Crystal record: K3TeO4Cl (P-43m)

K3TeO4Cl was modelled from Cs3TeO4Cl (P-43m; itself a constructed crystal) by replacing Cs by K.

VASP relaxed the cell in HSE06, with PBE PAW potentials (O, Cl, K_sv, Te_GW), a 520 eV cutoff, Gaussian smearing of 0.02 eV, 25% exact exchange screened at 0.2 1/Å, and energies, forces and stresses corrected to twice the k-points along each axis by r2SCAN's change. That geometry also served for MVS (VASP). A copy was also relaxed with r2SCAN (VASP) and the machine-learned potential MACE-MPA-0.

Computing times, on virtual CPUs of a shared Intel Xeon server
Method | k-points | One run
HSE06 (VASP) | 3×3×3 | not given
r2SCAN (VASP) | 4×4×4 | not given
MVS (VASP) | 4×4×4 | not given
r2SCAN+D3(BJ) (GPAW) | 4×4×4 | 5.5 min on 2 CPUs
DD-r2SCANH (VASP) | 2×2×2 | not given
HSE06+BSE (VASP) | 4×4×4 | not given
MACE-MPA-0 | n/a | under 1 s on 1 CPU
One run is the wall time to compute the 9-atom cell from scratch, at fixed geometry with those k-points, plus any analysis of its bands, orbitals and charges, which differs between methods. One run of DD-r2SCANH (VASP) leaves out the run for its permittivity. Semilocal runs correct the energies, forces and stresses of HSE06 (VASP) for a coarse k-mesh, and a single run's time leaves them out. The time of a method with +BSE in its name includes its semilocal bands and screening, but not the run whose gap it borrows.

Spin-orbit coupling is left out of the properties listed below, though the crystal holds Te. MVS is the meta-GGA “made very simple”, a forerunner of SCAN. The HSE06 k-mesh is coarse, which can put its gap about 0.05 eV off.

Property | Method and value
Band gap (eV) | HSE06 gives 5.07, r2SCAN gives 3.81, MVS gives 4.32
Formation energy (eV/atom) | HSE06 gives −1.550, r2SCAN gives −1.678, MACE-MPA-0 gives −1.672
Volume per atom (Å³) | HSE06 gives 23.64, r2SCAN gives 23.05, MACE-MPA-0 gives 24.03
Bulk modulus (GPa) | MACE-MPA-0 gives 25
Harmonic-mean electron mass (m_e) | r2SCAN gives 0.721, MVS gives 0.729
Shear modulus (GPa) | MACE-MPA-0 gives 11
Debye temperature from elasticity (K) | MACE-MPA-0 gives 235

In HSE06 the gap is nearly direct. The hybrid DD-r2SCANH in the program VASP disagrees on the band gap, giving 7.41 eV. Excitons were added by the Bethe-Salpeter equation (HSE06+BSE, in VASP), on PBEsol bands moved rigidly to the gap of HSE06. In tests, such excitons' binding energies lay up to 35% above those of published calculations. The ions are held still. In a polar crystal their screening weakens the real binding, at times severalfold if it is well under 1 eV. HSE06's gap is often 1 to 3 eV too narrow in a wide-gap crystal, and about 1 eV in a thin film, which puts the excitons too low by as much, and an index up to 15% too high. In HSE06+BSE, the lowest direct exciton's binding energy is 2.93 eV and the lowest bright exciton's energy is 3.30 eV. The binding energy counts from the smallest direct gap, and that exciton is dark or weak.

At 0 K, PBEsol in the program GPAW finds no imaginary vibration at the zone centre.

The crystal is cubic, P-43m (No. 215), with a = 5.970 Å. Its sites are O 4e (0.176, 0.176, 0.176); Cl 1b (1/2, 1/2, 1/2); Te 1a (0, 0, 0); K 3c (0, 1/2, 1/2). K has 2 Cl at 2.98 and 4 O at 2.93 Å; Te has 4 O at 1.82 Å.